Relaxed surfaces of Ru3Al2Te (P4/nmm)

Miller indices refer to the conventional cell with roughly a = 4.2 Å, c = 11.9 Å. A slab's termination, or an adsorbate's site, needn't be the most stable one. Unless it was free, the lattice is the bulk crystal's, which may come from another functional.

A (001) slab (4 Al, 6 Ru and 2 Te atoms, net moment 1.4 μB), relaxed in r2SCAN:
12
Lattice="4.1592 0 0 0 4.1592 0 0 0 23.6976" pbc="T T F"
Te 2.08 0 7.208
Ru 0 0 8.834
Ru 2.08 2.08 8.834
Al 0 2.08 10.288
Al 2.08 0 10.424
Ru 0 0 11.849
Ru 2.08 2.08 11.849
Al 0 2.08 13.274
Al 2.08 0 13.41
Ru 0 0 14.864
Ru 2.08 2.08 14.864
Te 0 2.08 16.49

A (001) slab with H added as an adsorbate (16 Al, 1 H, 24 Ru and 8 Te atoms, net moment 5.6 μB), relaxed in r2SCAN with the first 28 atoms held:
49
Lattice="8.3185 0 0 0 8.3185 0 0 0 23.6976" pbc="T T F"
Te 2.08 0 5.957
Te 6.239 0 5.957
Te 2.08 4.159 5.957
Te 6.239 4.159 5.957
Ru 0 0 7.585
Ru 4.159 0 7.585
Ru 2.08 2.08 7.585
Ru 6.239 2.08 7.585
Ru 0 4.159 7.585
Ru 4.159 4.159 7.585
Ru 2.08 6.239 7.585
Ru 6.239 6.239 7.585
Al 0 2.08 9.037
Al 4.159 2.08 9.037
Al 0 6.239 9.037
Al 4.159 6.239 9.037
Al 2.08 0 9.174
Al 6.239 0 9.174
Al 2.08 4.159 9.174
Al 6.239 4.159 9.174
Ru 0 0 10.599
Ru 4.159 0 10.599
Ru 2.08 2.08 10.599
Ru 6.239 2.08 10.599
Ru 0 4.159 10.599
Ru 4.159 4.159 10.599
Ru 2.08 6.239 10.599
Ru 6.239 6.239 10.599
Al 4.167 2.082 12.032
Al 8.318 2.079 12.032
Al 0.003 6.246 12.032
Al 4.156 6.236 12.028
Al 6.232 8.312 12.105
Al 2.071 0.003 12.157
Al 2.086 4.166 12.18
Al 6.242 4.15 12.157
Ru 8.29 0.001 13.65
Ru 2.085 2.07 13.61
Ru 6.24 2.051 13.65
Ru 4.192 4.159 13.627
Ru 8.309 4.165 13.61
Ru 6.237 6.222 13.611
Ru 2.079 6.271 13.627
Ru 4.143 8.316 13.611
H 6.524 0.285 14.006
Te 0.054 2.134 15.264
Te 4.133 2.094 15.256
Te 0.015 6.213 15.256
Te 4.152 6.232 15.253

A (001) slab with H added as an adsorbate (16 Al, 1 H, 24 Ru and 8 Te atoms, net moment 5.4 μB), relaxed in r2SCAN with the first 28 atoms held:
49
Lattice="8.3185 0 0 0 8.3185 0 0 0 23.6976" pbc="T T F"
Te 2.08 0 5.957
Te 6.239 0 5.957
Te 2.08 4.159 5.957
Te 6.239 4.159 5.957
Ru 0 0 7.585
Ru 4.159 0 7.585
Ru 2.08 2.08 7.585
Ru 6.239 2.08 7.585
Ru 0 4.159 7.585
Ru 4.159 4.159 7.585
Ru 2.08 6.239 7.585
Ru 6.239 6.239 7.585
Al 0 2.08 9.037
Al 4.159 2.08 9.037
Al 0 6.239 9.037
Al 4.159 6.239 9.037
Al 2.08 0 9.174
Al 6.239 0 9.174
Al 2.08 4.159 9.174
Al 6.239 4.159 9.174
Ru 0 0 10.599
Ru 4.159 0 10.599
Ru 2.08 2.08 10.599
Ru 6.239 2.08 10.599
Ru 0 4.159 10.599
Ru 4.159 4.159 10.599
Ru 2.08 6.239 10.599
Ru 6.239 6.239 10.599
Al 0.001 2.079 12.033
Al 4.158 2.086 12.031
Al 0.001 6.24 12.033
Al 4.158 6.233 12.031
Al 2.084 0 12.068
Al 6.245 0 12.163
Al 2.075 4.159 12.187
Al 6.231 4.159 12.179
Ru 0.045 0 13.648
Ru 4.152 0 13.615
Ru 2.084 2.023 13.634
Ru 6.239 2.061 13.62
Ru 4.137 4.159 13.629
Ru 8.314 4.159 13.615
Ru 2.084 6.295 13.634
Ru 6.239 6.257 13.62
H 1.841 0 13.967
Te 4.182 2.099 15.257
Te 8.289 2.121 15.26
Te 4.182 6.219 15.257
Te 8.289 6.197 15.26

A (001) slab with O2H added as an adsorbate (16 Al, 1 H, 2 O, 24 Ru and 8 Te atoms, net moment 5.1 μB), relaxed in r2SCAN with the first 28 atoms held:
51
Lattice="8.3185 0 0 0 8.3185 0 0 0 23.6976" pbc="T T F"
Te 2.08 0 5.957
Te 6.239 0 5.957
Te 2.08 4.159 5.957
Te 6.239 4.159 5.957
Ru 0 0 7.585
Ru 4.159 0 7.585
Ru 2.08 2.08 7.585
Ru 6.239 2.08 7.585
Ru 0 4.159 7.585
Ru 4.159 4.159 7.585
Ru 2.08 6.239 7.585
Ru 6.239 6.239 7.585
Al 0 2.08 9.037
Al 4.159 2.08 9.037
Al 0 6.239 9.037
Al 4.159 6.239 9.037
Al 2.08 0 9.174
Al 6.239 0 9.174
Al 2.08 4.159 9.174
Al 6.239 4.159 9.174
Ru 0 0 10.599
Ru 4.159 0 10.599
Ru 2.08 2.08 10.599
Ru 6.239 2.08 10.599
Ru 0 4.159 10.599
Ru 4.159 4.159 10.599
Ru 2.08 6.239 10.599
Ru 6.239 6.239 10.599
Al 0.001 2.078 12.02
Al 4.154 2.082 12.041
Al 4.157 6.241 12.016
Al 8.316 6.246 12.041
Al 2.084 4.155 12.163
Al 6.24 4.156 12.166
Al 2.081 8.317 12.171
Al 6.243 8.315 12.163
Ru 2.088 2.077 13.619
Ru 6.227 2.071 13.612
Ru 0.007 4.171 13.606
Ru 4.162 4.18 13.617
Ru 2.094 6.229 13.614
Ru 6.217 6.236 13.615
Ru 0.001 8.312 13.619
Ru 4.168 8.306 13.614
Te 8.303 2.103 15.148
Te 4.162 2.086 15.226
Te 4.152 6.247 15.248
Te 8.311 6.231 15.218
O 8.178 2.288 17.252
O 7.321 3.401 17.548
H 6.489 2.952 17.756
